Relaxed surfaces of Y2Zr2O7 (Fd-3m)

Miller indices refer to the conventional cell with roughly a = 10.4 Å. A slab's termination, or an adsorbate's site, needn't be the most stable one. Unless it was free, the lattice is the bulk crystal's, which may come from another functional.

A (331) slab (70 O, 20 Y and 20 Zr atoms), relaxed in PBEsol with the first 43 atoms held:
110
Lattice="7.3752 0 0 3.6876 16.074 0 0 0 27.1832" pbc="T T F"
Zr 3.688 5.922 11.538
Zr 7.375 5.922 11.538
Y 5.531 13.959 11.538
Zr 9.219 13.959 11.538
O 5.531 4.997 11.756
O 3.438 12.747 12.081
O 7.625 12.747 12.081
O 5.531 2.115 12.436
O 1.844 2.459 12.355
Y 3.688 0.846 12.735
Y 7.375 0.846 12.735
Zr 5.531 8.883 12.735
Y 9.219 8.883 12.735
O 3.937 10.209 12.679
O 7.125 10.209 12.679
O 3.937 7.557 12.791
O 7.125 7.557 12.791
O 5.531 15.651 13.034
O 9.219 15.307 13.115
O 3.438 5.019 13.389
O 7.625 5.019 13.389
O 5.531 12.769 13.713
Zr 1.844 3.807 13.931
Y 5.531 3.807 13.931
Zr 3.688 11.844 13.931
Zr 7.375 11.844 13.931
O 9.219 10.919 14.149
O 3.438 2.595 14.473
O 7.625 2.595 14.473
O 5.531 8.381 14.747
O 1.844 8.037 14.829
O 3.937 0.057 15.072
O 7.125 0.057 15.072
Y 3.688 6.768 15.128
Y 7.375 6.768 15.128
Y 5.531 14.805 15.128
Zr 9.219 14.805 15.128
O 3.438 13.479 15.184
O 7.625 13.479 15.184
O 5.531 5.499 15.427
O 1.844 5.155 15.508
O 3.937 10.941 15.782
O 7.125 10.941 15.782
O 1.844 6.289 7.857
O 3.555 11.876 7.932
O 7.508 11.876 7.932
Y 5.531 12.945 7.943
O 3.528 14.468 7.948
O 7.534 14.468 7.948
Zr 9.219 12.953 8.016
O 1.844 3.481 8.315
O 5.531 4.12 8.395
Y 3.505 4.94 8.381
Y 7.558 4.94 8.381
O 5.531 0.843 8.628
O 3.784 9.171 8.698
O 7.279 9.171 8.698
O 1.844 0.654 8.8
Zr 3.758 0.055 9.078
Zr 7.304 0.055 9.078
Y 1.844 8.021 9.168
Zr 5.531 8.28 9.155
O 4.156 6.705 9.642
O 6.906 6.705 9.642
O 9.219 12.584 9.916
O 5.531 12.391 9.96
Zr 1.844 2.636 10.205
Y 3.665 10.926 10.182
Y 7.398 10.926 10.182
Y 5.531 3.028 10.409
O 3.289 4.222 10.422
O 7.774 4.222 10.422
O 3.671 1.64 10.486
O 7.392 1.64 10.486
O 5.531 9.52 10.668
O 9.219 9.794 10.673
O 3.563 15.077 10.806
O 7.5 15.077 10.806
O 1.844 6.891 11.199
O 5.531 2.639 16.13
Y 9.219 9.791 16.416
Zr 3.689 1.651 16.454
Zr 7.374 1.651 16.454
Zr 5.531 9.834 16.525
O 1.844 0.706 16.642
O 3.855 8.529 16.905
O 7.208 8.529 16.905
O 5.531 13.949 17.077
O 9.219 14.219 17.107
Y 5.531 4.481 17.291
O 3.748 5.951 17.331
O 7.315 5.951 17.331
O 3.334 3.392 17.53
O 7.729 3.392 17.53
Zr 1.844 4.765 17.524
Y 3.693 12.648 17.452
Y 7.37 12.648 17.452
O 9.219 11.532 17.651
O 5.531 11.236 17.931
O 4.143 0.622 18.104
O 6.919 0.622 18.104
Y 5.531 15.441 18.534
Zr 3.546 7.491 18.576
Zr 7.517 7.491 18.576
O 9.219 8.659 18.617
Zr 9.219 15.251 18.733
O 1.844 6.161 19.071
O 3.647 14.278 19.133
O 7.416 14.278 19.133
O 5.531 7.526 19.207

A (211) slab (70 O, 20 Y and 20 Zr atoms), relaxed in PBEsol with the first 38 atoms held:
110
Lattice="7.3752 0 0 0 18.0656 0 0 0 25.9452" pbc="T T F"
O 1.844 0.549 11.132
O 1.844 14.098 11.132
O 3.937 2.054 11.764
O 7.125 2.054 11.764
O 3.937 6.571 11.764
O 7.125 6.571 11.764
Zr 0 0 11.908
Zr 3.688 0 11.908
Y 0 9.033 11.908
Y 3.688 9.033 11.908
O 0.25 11.495 12.052
O 3.438 11.495 12.052
O 0.25 16.011 12.052
O 3.438 16.011 12.052
O 5.531 3.968 12.684
O 5.531 17.517 12.684
O 1.844 3.764 12.973
Y 1.844 6.022 12.973
Zr 5.531 6.022 12.973
O 1.844 8.28 12.973
Zr 1.844 15.055 12.973
Y 5.531 15.055 12.973
O 5.531 8.076 13.261
O 5.531 12.593 13.261
O 0.25 0.549 13.893
O 3.438 0.549 13.893
O 0.25 14.098 13.893
O 3.438 14.098 13.893
Y 0 3.011 14.037
Y 3.688 3.011 14.037
Zr 0 12.044 14.037
Zr 3.688 12.044 14.037
O 3.937 5.473 14.181
O 7.125 5.473 14.181
O 3.937 9.989 14.181
O 7.125 9.989 14.181
O 1.844 11.495 14.813
O 1.844 16.011 14.813
O 4.79 1.045 7.537
O 2.778 10.31 7.528
O 3.517 5.098 7.618
O 7.365 9.182 7.556
Zr 3.872 11.778 7.744
Y 3.704 3.066 7.845
O 5.444 15.647 8.449
O 1.574 6.748 8.485
Zr 1.581 8.799 8.592
Zr 5.424 17.613 8.595
O 2.01 2.11 8.699
O 5.312 11.106 8.689
Y 5.682 8.779 8.885
O 1.739 15.896 8.926
Y 1.82 0.024 9.063
O 5.615 6.474 9.099
O 3.179 12.856 9.217
Zr 3.518 6.076 9.348
O 3.571 8.179 9.396
O 0.105 12.708 9.692
O 4.04 3.809 9.813
Zr 0.118 6.092 9.79
O 3.905 17.508 9.845
O 7.022 17.882 9.756
O 7.086 4.026 9.944
O 0.121 8.23 9.942
Y 0.01 14.861 9.868
Y 3.566 15.064 9.914
O 1.859 10.026 10.381
O 1.937 5.318 10.63
Zr 1.745 11.984 10.657
Y 1.793 3.153 10.772
Y 5.657 11.972 10.896
O 5.441 14.263 10.921
Zr 5.584 3.152 10.959
O 5.531 9.785 10.987
Y 5.657 0.072 15.049
O 5.531 2.259 14.958
Zr 5.584 8.892 14.986
O 5.441 15.846 15.024
Y 1.793 8.89 15.173
Zr 1.745 0.06 15.288
O 1.937 6.726 15.316
O 1.859 2.017 15.564
O 0.121 3.814 16.004
O 7.086 8.018 16.001
Y 3.566 15.045 16.032
O 4.04 8.235 16.132
O 3.905 12.601 16.101
Y 0.01 15.249 16.077
Zr 0.118 5.951 16.155
O 7.022 12.227 16.189
O 0.105 17.401 16.253
O 3.571 3.864 16.549
Zr 3.518 5.968 16.598
O 3.179 17.253 16.729
O 5.615 5.57 16.847
Y 1.82 12.02 16.882
O 1.739 14.213 17.02
Y 5.682 3.265 17.06
O 2.01 9.933 17.247
O 5.312 0.938 17.256
Zr 5.424 12.497 17.35
Zr 1.581 3.244 17.353
O 1.574 5.295 17.461
O 5.444 14.462 17.497
Y 3.704 8.978 18.1
Zr 3.872 0.265 18.201
O 3.517 6.946 18.327
O 2.778 1.733 18.417
O 7.365 2.862 18.389
O 4.79 10.999 18.408

A (110) slab (42 O, 12 Y and 12 Zr atoms), relaxed in PBEsol with the first 22 atoms held:
66
Lattice="7.3752 0 0 0 10.4302 0 0 0 24.7688" pbc="T T F"
O 0.25 3.911 11.338
O 3.438 3.911 11.338
O 3.937 6.519 11.338
O 7.125 6.519 11.338
Zr 1.844 2.608 11.587
Y 5.531 2.608 11.587
Y 1.844 7.823 11.587
Zr 5.531 7.823 11.587
O 0.25 1.304 11.837
O 3.438 1.304 11.837
O 3.937 9.126 11.837
O 7.125 9.126 11.837
Zr 0 0 13.431
Zr 3.688 0 13.431
O 5.531 0.951 13.431
O 1.844 3.558 13.431
O 5.531 3.911 13.431
Y 0 5.215 13.431
Y 3.688 5.215 13.431
O 1.844 6.519 13.431
O 5.531 6.872 13.431
O 1.844 9.48 13.431
O 0.021 1.402 7.713
O 3.667 1.402 7.713
O 3.709 9.028 7.713
O 7.354 9.028 7.713
Zr 1.844 2.363 7.938
Zr 5.531 8.067 7.938
Y 5.531 2.605 8.113
Y 1.844 7.825 8.113
O 0.482 3.885 8.226
O 3.206 3.885 8.226
O 4.169 6.545 8.226
O 6.894 6.545 8.226
Y 0 0 9.487
Y 3.688 0 9.487
Zr 0 5.215 9.606
Zr 3.688 5.215 9.606
O 1.844 1.535 9.724
O 5.531 4.172 9.721
O 1.844 6.258 9.721
O 5.531 8.895 9.724
O 5.531 1.307 9.818
O 1.844 9.123 9.818
O 0.297 1.319 15.02
O 3.39 1.319 15.02
O 3.985 9.112 15.02
O 7.078 9.112 15.02
Y 5.531 2.417 15.13
Y 1.844 8.013 15.13
Zr 1.844 2.569 15.484
Zr 5.531 7.861 15.484
O 0.059 3.84 15.767
O 3.628 3.84 15.767
O 3.747 6.59 15.767
O 7.316 6.59 15.767
Y 0 0 16.868
Y 3.688 0 16.868
O 5.531 1.242 16.934
O 1.844 9.188 16.934
Zr 0 5.215 17.133
Zr 3.688 5.215 17.133
O 1.844 1.556 17.183
O 5.531 8.874 17.183
O 1.844 5.239 17.896
O 5.531 5.191 17.896

A (111) slab (56 O, 16 Y and 16 Zr atoms), relaxed in PBEsol with the first 38 atoms held:
88
Lattice="7.3752 0 0 0 12.7743 0 0 0 27.3437" pbc="T T F"
Zr 0 0 11.618
Zr 3.688 0 11.618
Zr 1.844 3.194 11.618
Y 5.531 3.194 11.618
Zr 0 6.387 11.618
Zr 3.688 6.387 11.618
Y 1.844 9.581 11.618
Zr 5.531 9.581 11.618
O 0.25 1.985 12.166
O 3.438 1.985 12.166
O 5.531 5.611 12.166
O 3.937 8.372 12.166
O 7.125 8.372 12.166
O 1.844 11.998 12.166
O 1.844 3.482 13.672
O 0.25 6.243 13.672
O 3.438 6.243 13.672
O 5.531 9.869 13.672
O 3.937 12.63 13.672
O 7.125 12.63 13.672
O 5.531 3.194 13.876
O 1.844 9.581 13.876
Y 0 2.129 14.629
Y 3.688 2.129 14.629
Zr 1.844 5.323 14.629
Y 5.531 5.323 14.629
Y 0 8.516 14.629
Y 3.688 8.516 14.629
Y 1.844 11.71 14.629
Zr 5.531 11.71 14.629
O 1.844 1.065 15.381
O 5.531 7.452 15.381
O 5.531 0.776 15.585
O 0.25 4.402 15.585
O 3.438 4.402 15.585
O 1.844 7.163 15.585
O 3.937 10.789 15.585
O 7.125 10.789 15.585
O 3.577 1.995 7.657
O 1.883 11.811 7.654
O 1.833 5.239 7.946
O 3.741 8.464 7.915
O 5.463 11.791 8.012
Zr 2.039 0.884 8.367
Y 3.685 10.559 8.631
Y 3.464 4.022 8.73
Y 2.05 7.32 8.728
Y 5.327 0.989 8.791
Y 0.016 10.951 8.765
Y 0.103 4.394 8.884
Zr 5.358 7.573 8.854
O 5.613 3.24 9.257
O 3.975 6.215 9.35
O 7.07 6.541 9.338
O 0.243 0.366 9.402
O 1.668 2.801 9.426
O 5.804 9.42 9.356
O 1.675 9.523 9.384
O 3.36 0.197 9.589
O 1.862 7.074 10.945
O 3.944 10.777 10.935
O 5.513 0.78 11.019
O 3.426 4.327 10.991
O 0.275 4.43 11.036
O 7.099 10.875 11.028
O 5.531 5.247 16.885
O 0.076 8.543 16.873
O 3.613 8.542 16.876
O 1.844 11.608 16.877
O 3.815 2.197 16.965
O 7.247 2.198 16.967
Y 1.843 1.079 17.515
Y 5.532 7.457 17.503
Zr 3.733 4.255 17.616
Zr 7.329 4.255 17.616
Zr 1.844 7.576 17.623
Zr 0.112 10.547 17.617
Zr 3.576 10.547 17.617
Zr 5.531 0.98 17.696
O 1.844 3.62 18.145
O 5.532 9.94 18.129
O 0.357 6.214 18.152
O 3.33 6.213 18.152
O 3.992 12.491 18.171
O 7.071 12.491 18.17
O 1.843 9.555 18.492
O 5.531 3.658 18.708
O 5.53 2.323 19.264

A (111) slab (112 O, 32 Y and 32 Zr atoms), relaxed in PBEsol with the first 76 atoms held:
176
Lattice="14.7505 0 0 -7.3752 12.7743 0 0 0 27.3437" pbc="T T F"
O -1.844 3.482 11.759
O 5.531 3.482 11.759
O -3.438 6.243 11.759
O -0.25 6.243 11.759
O 3.937 6.243 11.759
O 7.125 6.243 11.759
O -5.531 9.869 11.759
O 1.844 9.869 11.759
O -7.125 12.63 11.759
O -3.937 12.63 11.759
O 0.25 12.63 11.759
O 3.438 12.63 11.759
O 1.844 3.194 11.962
O 9.219 3.194 11.962
O -1.844 9.581 11.962
O 5.531 9.581 11.962
Y 0 2.129 12.715
Y 3.688 2.129 12.715
Y 7.375 2.129 12.715
Y 11.063 2.129 12.715
Zr -1.844 5.323 12.715
Y 1.844 5.323 12.715
Zr 5.531 5.323 12.715
Y 9.219 5.323 12.715
Y -3.688 8.516 12.715
Y 0 8.516 12.715
Y 3.688 8.516 12.715
Y 7.375 8.516 12.715
Zr -5.531 11.71 12.715
Y -1.844 11.71 12.715
Zr 1.844 11.71 12.715
Y 5.531 11.71 12.715
O 5.531 1.065 13.468
O 12.907 1.065 13.468
O 1.844 7.452 13.468
O 9.219 7.452 13.468
O 1.844 0.776 13.672
O 9.219 0.776 13.672
O -0.25 4.402 13.672
O 3.937 4.402 13.672
O 7.125 4.402 13.672
O 11.313 4.402 13.672
O -1.844 7.163 13.672
O 5.531 7.163 13.672
O -3.937 10.789 13.672
O 0.25 10.789 13.672
O 3.438 10.789 13.672
O 7.625 10.789 13.672
O 0.25 2.273 15.177
O 3.438 2.273 15.177
O 7.625 2.273 15.177
O 10.813 2.273 15.177
O 1.844 5.034 15.177
O 9.219 5.034 15.177
O -3.438 8.66 15.177
O -0.25 8.66 15.177
O 3.937 8.66 15.177
O 7.125 8.66 15.177
O -1.844 11.421 15.177
O 5.531 11.421 15.177
Zr 1.844 1.065 15.726
Y 5.531 1.065 15.726
Zr 9.219 1.065 15.726
Y 12.907 1.065 15.726
Zr 0 4.258 15.726
Zr 3.688 4.258 15.726
Zr 7.375 4.258 15.726
Zr 11.063 4.258 15.726
Zr -1.844 7.452 15.726
Y 1.844 7.452 15.726
Zr 5.531 7.452 15.726
Y 9.219 7.452 15.726
Zr -3.688 10.645 15.726
Zr 0 10.645 15.726
Zr 3.688 10.645 15.726
Zr 7.375 10.645 15.726
O 5.527 1.067 8.862
O 12.912 1.067 8.862
O 1.844 7.446 8.862
O 6.985 4.389 9.148
O 11.453 4.389 9.148
O -1.762 7.048 9.148
O 5.449 7.048 9.148
O -3.996 10.918 9.148
O 7.683 10.918 9.148
O 1.844 0.669 9.193
O 9.219 0.703 9.19
O -0.343 4.456 9.193
O 4.031 4.456 9.193
O 0.313 10.826 9.19
O 3.375 10.826 9.19
Zr 3.792 0.103 9.736
Zr 7.269 0.061 9.747
Zr 11.169 0.061 9.747
Zr 14.646 0.103 9.736
Zr 5.494 3.052 9.736
Zr 12.944 3.052 9.736
Zr 0.141 6.426 9.736
Zr 3.547 6.426 9.736
Zr 1.844 9.458 9.747
Y 9.219 3.074 9.809
Zr -3.547 6.306 9.769
Zr 7.235 6.306 9.769
Y -1.74 9.64 9.809
Y 5.428 9.64 9.809
Zr -5.531 9.743 9.769
Y 1.844 3.194 9.851
O 9.219 5.668 10.022
O -3.987 8.344 10.022
O 7.674 8.344 10.022
O -0.055 2.098 10.438
O 3.742 2.098 10.438
O 7.305 2.085 10.432
O 11.133 2.085 10.432
O 1.844 5.386 10.438
O 0.074 8.478 10.432
O 3.614 8.478 10.432
O -1.84 11.793 10.432
O 5.528 11.793 10.432
O -3.46 6.256 16.197
O 7.148 6.256 16.197
O -5.531 9.843 16.197
O -1.871 3.553 16.323
O 5.559 3.553 16.323
O -0.325 6.231 16.323
O 4.013 6.231 16.323
O 1.844 9.886 16.267
O -7.077 12.57 16.323
O -3.985 12.57 16.323
O 0.264 12.622 16.267
O 3.423 12.622 16.267
O 9.219 1.362 17.744
O 1.844 1.472 17.748
O 0.353 4.055 17.748
O 3.335 4.055 17.748
O -0.258 10.497 17.744
O 3.945 10.497 17.744
O 7.856 4.236 17.814
O 10.582 4.236 17.814
O -2.066 7.879 17.814
O 5.753 7.879 17.814
O -3.428 10.24 17.814
O 7.116 10.24 17.814
O 5.511 1.076 17.853
O 12.927 1.076 17.853
O 1.844 7.429 17.853
O 9.219 7.452 18.214
Y -3.49 6.273 18.382
Y 7.178 6.273 18.382
Y -5.531 9.809 18.382
Y 7.353 0.013 18.706
Y 11.086 0.013 18.706
Y 0.03 0.133 18.711
Y 3.657 0.133 18.711
Y -1.713 3.153 18.711
Y 5.401 3.153 18.711
Y 0.101 6.294 18.711
Y 3.587 6.294 18.711
Y 1.844 9.555 18.706
Zr 9.219 2.891 18.9
Zr -1.582 9.732 18.9
Zr 5.269 9.732 18.9
Zr 1.844 3.194 19.031
O 1.844 11.71 19.226
O -1.822 5.31 19.267
O 5.51 5.31 19.267
O -5.531 11.735 19.267
O 7.483 2.158 19.613
O 10.955 2.158 19.613
O -0.078 8.595 19.613
O 3.766 8.595 19.613
O -1.815 11.602 19.613
O 5.503 11.602 19.613
O 0.092 2.182 19.652
O 3.595 2.182 19.652
O 1.844 5.216 19.652
